Relaxed structures from a DFT study of B on In's site at the P core of the Lomer edge dislocation in InP (F-43m)

They can include metastable forms and reference structures, such as a clean host or a free molecule. Learned potentials proposed many of the starting structures, and made any amorphous part.

Carriers that the clean core traps (280 In and 280 P atoms, charge +2), relaxed in r2SCAN:
560
Lattice="20.6708 -20.9767 -2.0937 20.6722 20.9767 2.0832 0 0 16.707" pbc="T T T"
In 20.701 -18.76 -0.007
P 22.858 -17.253 -0.006
P 18.728 -17.208 -0.005
In 21.264 -12.772 -0.006
In 25.399 -12.798 -0.006
In 17.213 -12.653 -0.004
In 13.134 -12.456 -0.004
P 23.348 -11.261 -0.006
P 27.553 -11.341 -0.007
P 19.283 -11.201 -0.005
P 11.022 -11.106 -0.003
P 15.235 -11.107 -0.004
In 8.946 -6.926 -0.002
In 13.098 -6.926 -0.004
In 17.195 -6.833 -0.004
In 21.208 -6.743 -0.006
In 25.361 -6.733 -0.007
In 29.584 -6.645 -0.008
In 33.803 -6.646 -0.009
P 11.022 -5.548 -0.004
P 6.933 -5.436 -0.002
P 15.111 -5.436 -0.003
P 19.129 -5.229 -0.005
P 23.239 -5.224 -0.006
P 27.416 -5.172 -0.007
P 35.971 -5.172 -0.009
P 31.694 -5.056 -0.008
In 9.653 -1.214 -0.003
In 12.392 -1.215 -0.003
In 1.561 -0.763 -0.001
In 5.716 -0.835 -0.002
In 16.328 -0.835 -0.005
In 20.484 -0.763 -0.005
In 24.69 -0.733 -0.006
In 38.697 -0.733 -0.01
In 28.97 -0.646 -0.007
In 34.418 -0.646 -0.009
P 20.227 -20.204 2.083
In 23.123 -15.776 2.081
In 19.004 -15.744 2.083
P 25.283 -14.309 2.083
P 21.109 -14.246 2.083
P 17.119 -14.083 2.084
In 19.301 -9.756 2.083
In 23.368 -9.758 2.082
In 27.55 -9.79 2.081
In 11.022 -9.705 2.082
In 15.226 -9.706 2.081
P 8.918 -8.339 2.077
P 13.125 -8.339 2.076
P 17.272 -8.255 2.082
P 25.452 -8.253 2.082
P 21.315 -8.219 2.083
P 29.621 -8.2 2.081
In 11.022 -4.133 2.074
In 7.05 -4.012 2.078
In 14.994 -4.012 2.077
In 18.91 -3.766 2.081
In 23.023 -3.738 2.082
In 27.265 -3.66 2.081
In 36.122 -3.66 2.079
In 31.694 -3.506 2.08
P 9.072 -2.585 2.077
P 12.971 -2.585 2.077
P 5.248 -2.277 2.082
P 16.796 -2.277 2.079
P 20.885 -2.218 2.082
P 25.049 -2.204 2.082
P 38.338 -2.204 2.078
P 29.365 -2.113 2.081
P 34.022 -2.113 2.079
In 8.505 2.034 2.072
In 13.539 2.034 2.07
In 4.208 2.193 2.083
In 17.836 2.193 2.079
In 22.014 2.217 2.082
In 26.105 2.251 2.082
In 37.283 2.251 2.078
In 29.918 2.759 2.08
In 33.47 2.759 2.08
P 11.022 3.221 2.083
P 6.459 3.622 2.086
P 15.586 3.621 2.084
P 19.857 3.723 2.083
P 23.988 3.768 2.083
P 27.81 4.071 2.081
P 35.577 4.071 2.079
P 31.694 4.472 2.08
In 8.944 8.026 2.084
In 13.1 8.026 2.083
In 17.317 8.178 2.085
In 21.452 8.205 2.083
In 25.502 8.323 2.082
In 29.582 8.521 2.081
P 11.023 9.616 2.085
P 15.162 9.636 2.085
P 19.368 9.715 2.085
P 23.433 9.776 2.082
P 27.48 9.869 2.081
In 25.521 14.144 2.082
In 17.355 14.243 2.084
In 21.507 14.234 2.083
P 23.587 15.747 2.082
P 19.477 15.753 2.084
P 11.022 -5.572 4.145
In 9.656 -1.166 4.104
In 12.388 -1.166 4.104
In 20.702 -18.759 4.169
P 22.861 -17.251 4.17
P 18.729 -17.208 4.172
In 21.263 -12.771 4.172
In 25.399 -12.797 4.17
In 17.213 -12.653 4.172
In 13.133 -12.455 4.172
P 23.348 -11.261 4.171
P 27.554 -11.341 4.17
P 19.282 -11.2 4.173
P 11.022 -11.103 4.171
P 15.235 -11.106 4.169
In 8.94 -6.946 4.164
In 13.103 -6.946 4.163
In 17.201 -6.84 4.17
In 21.209 -6.743 4.171
In 25.361 -6.733 4.17
In 29.584 -6.645 4.169
In 33.803 -6.645 4.168
P 6.934 -5.445 4.159
P 15.11 -5.445 4.157
P 19.128 -5.229 4.169
P 23.239 -5.223 4.17
P 27.416 -5.172 4.169
P 35.971 -5.172 4.168
P 31.694 -5.056 4.168
In 1.558 -0.763 4.173
In 5.704 -0.84 4.161
In 16.34 -0.84 4.159
In 20.486 -0.763 4.168
In 24.691 -0.734 4.17
In 38.697 -0.734 4.166
In 28.97 -0.646 4.169
In 34.418 -0.646 4.168
P 7.919 0.632 4.164
P 14.125 0.632 4.162
P 3.747 0.746 4.174
P 18.296 0.746 4.17
P 22.488 0.772 4.171
P 26.702 0.83 4.17
P 36.686 0.831 4.167
P 30.577 1.378 4.168
P 32.81 1.378 4.169
In 11.022 4.835 4.158
In 6.658 5.115 4.174
In 15.386 5.115 4.172
In 19.593 5.201 4.17
In 23.712 5.232 4.17
In 27.696 5.504 4.169
In 35.692 5.504 4.168
In 31.694 5.823 4.168
P 8.92 6.457 4.173
P 13.125 6.456 4.172
P 17.433 6.667 4.174
P 21.606 6.731 4.172
P 25.597 6.893 4.17
P 29.588 7.132 4.169
P 33.8 7.133 4.168
In 11.023 11.181 4.173
In 15.166 11.187 4.173
In 19.349 11.218 4.172
In 23.415 11.22 4.17
In 27.49 11.27 4.167
P 17.264 12.724 4.173
P 25.444 12.721 4.168
P 13.095 12.777 4.173
P 21.4 12.757 4.171
In 19.693 17.239 4.171
In 23.806 17.211 4.168
P 21.831 18.759 4.17
In 7.024 -4.046 6.245
In 15.021 -4.046 6.243
P 9.114 -2.641 6.159
P 12.93 -2.642 6.158
In 8.53 2.036 6.225
In 13.514 2.036 6.224
In 17.83 2.199 6.247
P 20.224 -20.201 6.26
In 23.125 -15.777 6.259
In 19.004 -15.743 6.26
P 25.284 -14.309 6.258
P 21.111 -14.247 6.259
P 17.118 -14.082 6.261
In 19.3 -9.755 6.261
In 23.367 -9.758 6.259
In 27.55 -9.79 6.258
In 11.022 -9.709 6.261
In 15.229 -9.711 6.258
P 8.917 -8.342 6.255
P 13.126 -8.342 6.253
P 17.269 -8.253 6.262
P 25.452 -8.252 6.258
P 21.315 -8.219 6.259
P 29.621 -8.2 6.257
In 11.022 -4.248 6.263
In 18.911 -3.771 6.257
In 23.022 -3.74 6.258
In 27.265 -3.66 6.258
In 36.123 -3.66 6.256
In 31.694 -3.507 6.257
P 5.256 -2.277 6.257
P 16.788 -2.276 6.254
P 20.882 -2.218 6.257
P 25.047 -2.204 6.258
P 38.34 -2.204 6.255
P 29.365 -2.114 6.258
P 34.023 -2.114 6.256
In 4.214 2.199 6.251
In 22.013 2.217 6.258
In 26.104 2.251 6.259
In 37.284 2.251 6.255
In 29.918 2.759 6.257
In 33.47 2.759 6.257
P 11.022 3.234 6.254
P 6.474 3.614 6.267
P 15.57 3.614 6.265
P 19.854 3.725 6.259
P 23.986 3.768 6.259
P 27.81 4.071 6.258
P 35.578 4.072 6.257
P 31.694 4.472 6.257
In 8.946 8.027 6.261
In 13.099 8.027 6.26
In 17.317 8.179 6.261
In 21.453 8.205 6.26
In 25.503 8.324 6.257
In 29.583 8.521 6.257
P 11.023 9.617 6.262
P 15.162 9.635 6.262
P 19.368 9.715 6.261
P 23.434 9.777 6.26
P 27.481 9.871 6.255
In 25.516 14.136 6.256
In 17.355 14.243 6.261
In 21.507 14.234 6.259
P 23.588 15.748 6.256
P 19.477 15.753 6.259
P 22.861 -17.251 8.349
P 18.729 -17.207 8.348
In 21.264 -12.772 8.348
In 25.399 -12.797 8.347
In 17.212 -12.652 8.349
P 23.348 -11.261 8.347
P 27.554 -11.341 8.346
P 19.282 -11.201 8.349
P 15.234 -11.104 8.349
In 13.122 -6.966 8.35
In 17.197 -6.835 8.349
In 21.208 -6.744 8.348
In 25.361 -6.734 8.347
In 29.584 -6.645 8.346
In 33.804 -6.646 8.345
P 15.103 -5.432 8.35
P 19.126 -5.227 8.348
P 23.237 -5.223 8.347
P 27.415 -5.172 8.346
P 35.972 -5.172 8.344
P 31.694 -5.056 8.345
In 12.959 -1.53 8.35
In 16.41 -0.836 8.35
In 20.501 -0.77 8.348
In 24.693 -0.734 8.347
In 38.694 -0.734 8.344
In 28.971 -0.646 8.346
In 34.417 -0.646 8.345
P 18.322 0.772 8.349
P 22.492 0.776 8.348
P 26.703 0.831 8.347
P 36.685 0.831 8.344
P 30.578 1.378 8.345
P 32.81 1.378 8.346
In 15.384 5.119 8.35
In 19.591 5.199 8.348
In 23.712 5.233 8.348
In 27.696 5.504 8.346
In 35.692 5.504 8.345
In 31.694 5.824 8.345
P 17.432 6.667 8.349
P 21.605 6.729 8.348
P 25.597 6.894 8.346
P 29.588 7.133 8.345
P 33.799 7.134 8.344
In 15.166 11.187 8.35
In 19.349 11.218 8.349
In 23.416 11.221 8.348
In 27.487 11.266 8.343
P 17.265 12.724 8.349
P 25.446 12.724 8.348
P 21.401 12.758 8.348
In 19.694 17.237 8.348
In 23.805 17.205 8.345
P 21.834 18.758 8.345
In 20.702 -18.759 8.35
In 13.134 -12.456 8.35
P 11.022 -11.103 8.351
In 8.922 -6.966 8.351
P 11.022 -5.609 8.351
P 6.941 -5.431 8.351
In 9.086 -1.531 8.351
In 1.543 -0.77 8.353
In 5.634 -0.836 8.352
P 7.946 0.656 8.352
P 14.098 0.656 8.35
P 3.723 0.772 8.353
In 11.022 4.834 8.351
In 6.661 5.119 8.352
P 8.922 6.457 8.351
P 13.122 6.457 8.35
In 11.023 11.181 8.351
P 13.095 12.777 8.35
P 20.227 -20.204 10.437
In 23.122 -15.776 10.438
In 19.003 -15.743 10.437
P 25.282 -14.309 10.433
P 21.109 -14.246 10.436
P 17.118 -14.082 10.438
In 19.3 -9.755 10.436
In 23.367 -9.759 10.435
In 27.55 -9.79 10.435
In 11.022 -9.709 10.44
In 15.229 -9.711 10.441
P 8.917 -8.342 10.448
P 13.126 -8.342 10.446
P 17.269 -8.253 10.436
P 25.451 -8.253 10.435
P 21.315 -8.219 10.436
P 29.621 -8.2 10.434
In 11.022 -4.247 10.438
In 18.912 -3.771 10.44
In 23.023 -3.74 10.437
In 27.265 -3.66 10.435
In 36.123 -3.661 10.433
In 31.694 -3.507 10.434
P 5.256 -2.277 10.447
P 16.788 -2.277 10.444
P 20.882 -2.219 10.439
P 25.047 -2.205 10.436
P 38.34 -2.205 10.432
P 29.365 -2.114 10.434
P 34.023 -2.114 10.433
In 22.013 2.218 10.438
In 26.105 2.251 10.436
In 37.283 2.251 10.432
In 29.918 2.759 10.434
In 33.47 2.759 10.434
P 11.022 3.233 10.447
P 6.474 3.614 10.436
P 15.57 3.614 10.434
P 19.855 3.725 10.438
P 23.987 3.769 10.436
P 27.81 4.072 10.434
P 35.577 4.072 10.433
P 31.694 4.473 10.434
In 8.946 8.027 10.441
In 13.099 8.026 10.441
In 17.317 8.179 10.438
In 21.453 8.205 10.436
In 25.504 8.324 10.435
In 29.582 8.521 10.434
P 11.022 9.617 10.439
P 15.162 9.635 10.438
P 19.368 9.715 10.437
P 23.434 9.776 10.435
P 27.482 9.872 10.435
In 25.519 14.142 10.435
In 17.356 14.243 10.438
In 21.508 14.233 10.436
P 23.59 15.75 10.436
P 19.479 15.753 10.437
In 7.024 -4.046 10.457
In 15.02 -4.045 10.456
P 9.113 -2.641 10.542
P 12.93 -2.641 10.541
In 8.53 2.035 10.478
In 13.514 2.035 10.477
In 4.214 2.199 10.454
In 17.831 2.199 10.45
In 20.701 -18.76 12.526
P 22.858 -17.253 12.524
P 18.728 -17.208 12.525
In 21.263 -12.771 12.525
In 25.398 -12.798 12.523
In 17.213 -12.653 12.527
In 13.133 -12.455 12.528
P 23.348 -11.261 12.523
P 27.553 -11.341 12.523
P 19.282 -11.199 12.525
P 11.022 -11.102 12.53
P 15.234 -11.105 12.53
In 8.941 -6.946 12.538
In 13.103 -6.946 12.537
In 17.2 -6.84 12.528
In 21.209 -6.744 12.525
In 25.361 -6.734 12.524
In 29.584 -6.646 12.523
In 33.803 -6.646 12.522
P 6.934 -5.445 12.544
P 15.11 -5.445 12.542
P 19.128 -5.229 12.528
P 23.239 -5.224 12.525
P 27.416 -5.172 12.523
P 35.971 -5.172 12.521
P 31.694 -5.056 12.522
In 1.557 -0.763 12.533
In 5.703 -0.84 12.542
In 16.34 -0.84 12.54
In 20.487 -0.763 12.528
In 24.691 -0.734 12.524
In 38.696 -0.734 12.521
In 28.97 -0.646 12.523
In 34.418 -0.646 12.521
P 7.918 0.632 12.539
P 14.126 0.631 12.537
P 3.747 0.746 12.531
P 18.297 0.746 12.527
P 22.488 0.772 12.525
P 26.702 0.83 12.524
P 36.686 0.831 12.52
P 30.578 1.378 12.522
P 32.81 1.378 12.522
In 11.022 4.835 12.543
In 6.658 5.115 12.529
In 15.387 5.115 12.527
In 19.593 5.2 12.527
In 23.713 5.233 12.525
In 27.696 5.504 12.523
In 35.692 5.504 12.522
In 31.694 5.824 12.522
P 8.92 6.456 12.529
P 13.125 6.456 12.528
P 17.433 6.667 12.524
P 21.607 6.73 12.525
P 25.598 6.894 12.524
P 29.589 7.134 12.523
P 33.799 7.134 12.522
In 11.023 11.181 12.528
In 15.166 11.187 12.527
In 19.349 11.217 12.525
In 23.416 11.221 12.523
In 27.487 11.266 12.526
P 17.265 12.724 12.526
P 25.446 12.724 12.522
P 13.095 12.777 12.527
P 21.401 12.758 12.525
In 19.694 17.236 12.526
In 23.804 17.205 12.527
P 21.834 18.758 12.527
P 11.022 -5.571 12.556
In 9.657 -1.165 12.596
In 12.387 -1.165 12.596
P 20.228 -20.205 14.613
In 23.122 -15.778 14.612
In 19.004 -15.744 14.613
P 25.279 -14.306 14.612
P 21.109 -14.246 14.613
P 17.119 -14.083 14.615
In 19.3 -9.756 14.614
In 23.368 -9.759 14.612
In 27.55 -9.79 14.611
In 11.022 -9.705 14.619
In 15.226 -9.706 14.618
P 8.918 -8.339 14.625
P 13.125 -8.339 14.624
P 17.272 -8.255 14.617
P 25.452 -8.252 14.612
P 21.316 -8.22 14.614
P 29.621 -8.2 14.611
In 11.022 -4.132 14.626
In 7.05 -4.012 14.625
In 14.994 -4.012 14.623
In 18.91 -3.766 14.616
In 23.023 -3.738 14.613
In 27.266 -3.66 14.612
In 36.122 -3.66 14.61
In 31.694 -3.506 14.611
P 9.072 -2.584 14.624
P 12.972 -2.585 14.624
P 5.247 -2.278 14.622
P 16.797 -2.277 14.619
P 20.885 -2.218 14.614
P 25.049 -2.204 14.613
P 38.338 -2.204 14.609
P 29.365 -2.113 14.611
P 34.022 -2.113 14.61
In 8.505 2.034 14.63
In 13.539 2.034 14.628
In 4.208 2.192 14.621
In 17.836 2.192 14.617
In 22.015 2.217 14.614
In 26.105 2.251 14.612
In 37.283 2.251 14.609
In 29.918 2.759 14.61
In 33.47 2.758 14.611
P 11.022 3.221 14.618
P 6.458 3.621 14.618
P 15.586 3.621 14.616
P 19.857 3.723 14.614
P 23.988 3.768 14.613
P 27.811 4.071 14.611
P 35.577 4.071 14.61
P 31.694 4.472 14.61
In 8.944 8.026 14.618
In 13.101 8.026 14.617
In 17.317 8.178 14.613
In 21.453 8.206 14.613
In 25.503 8.324 14.613
In 29.583 8.522 14.612
P 11.023 9.616 14.616
P 15.163 9.636 14.615
P 19.368 9.715 14.613
P 23.434 9.777 14.612
P 27.481 9.871 14.615
In 25.515 14.136 14.614
In 17.355 14.243 14.615
In 21.507 14.233 14.614
P 23.588 15.747 14.615
P 19.477 15.753 14.614
P 7.936 0.621 16.705
P 14.108 0.621 16.703
P 3.749 0.743 16.706
P 18.295 0.743 16.702
P 22.487 0.771 16.701
P 26.702 0.83 16.701
P 36.686 0.831 16.697
P 30.578 1.378 16.699
P 32.81 1.378 16.699
In 11.022 4.827 16.704
In 6.654 5.12 16.705
In 15.391 5.12 16.703
In 19.594 5.199 16.702
In 23.712 5.232 16.701
In 27.696 5.503 16.699
In 35.692 5.504 16.698
In 31.694 5.823 16.699
P 8.92 6.454 16.705
P 13.124 6.454 16.704
P 17.436 6.67 16.703
P 21.607 6.73 16.701
P 25.597 6.893 16.7
P 29.588 7.132 16.699
P 33.799 7.133 16.698
In 11.023 11.18 16.704
In 15.166 11.187 16.703
In 19.348 11.217 16.702
In 23.415 11.22 16.701
In 27.49 11.271 16.703
P 17.264 12.724 16.703
P 25.444 12.721 16.703
P 13.095 12.777 16.704
P 21.4 12.757 16.702
In 19.693 17.238 16.703
In 23.806 17.21 16.704
P 21.831 18.758 16.702
